Relaxed structures: In0.25Al0.1875Ga0.5625As/Al0.1875Ga0.8125As on GaAs(001)

Each layer is strained to the substrate's lattice, and an alloy is one quasirandom cell.

A superlattice of the two layers (Al9As48Ga32In7), relaxed in r2SCAN:
96
Lattice="7.9917 0 0 0 7.9917 0 0 0 34.5675" pbc="T T T"
Ga 7.974 4.02 0.717
Ga 4.02 4.021 0.757
In 4.029 7.978 0.777
In 7.963 7.977 0.768
As 1.979 4.087 2.119
As 6.023 4.001 2.213
As 1.996 7.889 2.341
As 6 0.006 2.449
In 1.97 2.055 3.729
Al 6.021 2.06 3.738
Ga 1.973 5.926 3.733
Al 6.015 5.939 3.732
As 3.995 5.877 5.102
As 4.09 2.106 5.186
As 7.989 5.969 5.201
As 7.899 2.002 5.288
In 4.007 7.967 6.644
Ga 4.005 4.012 6.651
Ga 7.981 4.006 6.66
Ga 7.98 7.964 6.671
As 1.998 3.995 8.05
As 5.991 4.001 8.066
As 1.913 7.99 8.177
As 6.081 7.981 8.197
Ga 1.981 2.045 9.532
Al 6.009 2.043 9.53
Ga 1.98 5.945 9.526
Ga 6.006 5.941 9.52
As 3.998 2.087 10.924
As 4.006 5.907 10.903
As 7.976 5.888 10.935
As 7.987 2.108 10.959
Ga 4.008 4.012 12.43
In 4.018 7.981 12.449
Ga 7.977 4.014 12.469
In 7.967 7.98 12.451
As 2.006 4.082 13.84
As 5.982 3.997 13.921
As 1.997 7.892 14.025
As 5.991 0.009 14.118
In 1.997 2.042 15.436
Al 5.989 2.047 15.433
Ga 2.002 5.939 15.431
Al 5.99 5.953 15.418
As 7.986 5.963 16.847
As 4.09 2.02 16.946
As 7.89 2.02 16.944
As 4.001 5.965 16.854
Ga 4.009 4.015 18.329
Ga 7.977 4.016 18.328
Ga 4.011 7.969 18.286
Al 7.978 7.968 18.274
As 1.998 4 19.715
As 5.992 4.018 19.749
As 1.995 7.986 19.68
As 5.998 7.967 19.715
Ga 2.001 1.991 21.108
Ga 5.992 1.991 21.116
Ga 2.001 6 21.12
Ga 5.992 6 21.157
As 0.003 1.996 22.529
As 3.994 1.995 22.531
As 0.01 5.997 22.547
As 3.988 5.996 22.548
Al 0.003 0.004 23.941
Al 0.003 3.993 23.941
Ga 3.993 0.003 23.952
Ga 3.993 3.993 23.952
As 5.997 0.002 25.35
As 1.994 0.003 25.354
As 1.995 3.995 25.361
As 5.997 3.996 25.357
Ga 2.001 1.994 26.767
Ga 5.992 1.995 26.767
Ga 2.001 6 26.767
Ga 5.992 6 26.768
As 0.003 1.985 28.175
As 3.994 1.987 28.174
As 0.002 6.011 28.18
As 3.995 6.008 28.179
Al 0.004 0.006 29.612
Ga 3.994 0.005 29.612
Ga 0.004 3.995 29.556
Ga 3.993 3.994 29.557
As 5.993 3.989 30.946
As 2.001 0.007 31.038
As 5.994 0.013 31.023
As 2 3.997 30.964
Ga 2.005 2.037 32.422
Ga 5.99 2.038 32.411
Ga 2.005 5.964 32.41
Ga 5.99 5.961 32.369
As 4.002 2.092 33.835
As 7.989 2.082 33.816
As 4.02 5.91 33.794
As 7.971 5.917 33.774
